Relaxed structures: Ta(110) on SrHfO3(001) (orthorhombic perovskite structure)

The metal film is strained to fit the substrate, and the learned potential PET-MAD placed it. DFT then relaxed the substrate's upper half and the film's two nearest planes, with the rest of the film rigid.

The substrate's slab alone (8 Hf, 24 O and 8 Sr atoms), relaxed in r2SCAN+rVV10:
40
Lattice="5.781 0 0 0 8.1393 0 0 0 30.5498" pbc="T T F"
O 3.882 4.115 5.5
O 3.882 8.093 5.5
O 0.201 2.034 6.038
Sr 2.749 2.035 6.189
Sr 2.731 6.104 6.349
Hf 5.54 0.048 6.476
Hf 5.539 4.021 6.476
O 0.145 6.104 6.472
O 1.655 0.17 7.608
O 1.655 3.899 7.608
O 4.643 0.25 8.194
O 4.643 3.819 8.194
O 3.046 6.104 8.876
Sr 0.161 2.034 9.342
Hf 2.835 4.086 9.261
Sr 5.63 6.104 9.323
Hf 2.835 8.123 9.261
O 2.79 2.035 9.632
O 1.257 4.371 10.546
O 1.257 7.838 10.546
O 4.138 4.354 10.942
O 4.138 7.855 10.942
O 5.692 2.035 11.835
Sr 3.054 2.035 12.122
Sr 2.739 6.104 12.148
Hf 5.729 4.083 12.213
Hf 5.729 8.126 12.213
O 0.154 6.104 12.589
O 1.761 0.246 13.274
O 1.761 3.824 13.274
O 4.559 0.173 13.871
O 4.559 3.896 13.871
Hf 2.656 0.048 14.993
Hf 2.656 4.021 14.993
O 3.042 6.104 14.992
Sr 5.629 6.104 15.121
Sr 5.644 2.035 15.298
O 3.095 2.035 15.433
O 1.001 4.117 15.972
O 1.001 8.092 15.972

The strained film alone (24 Ta atoms), relaxed in r2SCAN+rVV10:
24
Lattice="5.781 0 0 0 8.1393 0 0 0 30.5498" pbc="T T F"
Ta 2.592 1.769 18.319
Ta 5.482 1.769 18.319
Ta 1.628 4.482 18.319
Ta 4.519 4.482 18.319
Ta 0.665 7.195 18.319
Ta 3.555 7.195 18.319
Ta 1.629 0.411 20.517
Ta 4.519 0.411 20.517
Ta 0.665 3.124 20.517
Ta 3.556 3.124 20.517
Ta 2.592 5.837 20.517
Ta 5.483 5.837 20.517
Ta 2.594 1.766 22.804
Ta 5.485 1.766 22.804
Ta 1.631 4.479 22.804
Ta 4.521 4.479 22.804
Ta 0.667 7.192 22.804
Ta 3.558 7.192 22.804
Ta 1.631 0.41 25.134
Ta 4.521 0.41 25.134
Ta 0.667 3.123 25.134
Ta 3.558 3.123 25.134
Ta 2.594 5.836 25.134
Ta 5.485 5.836 25.134
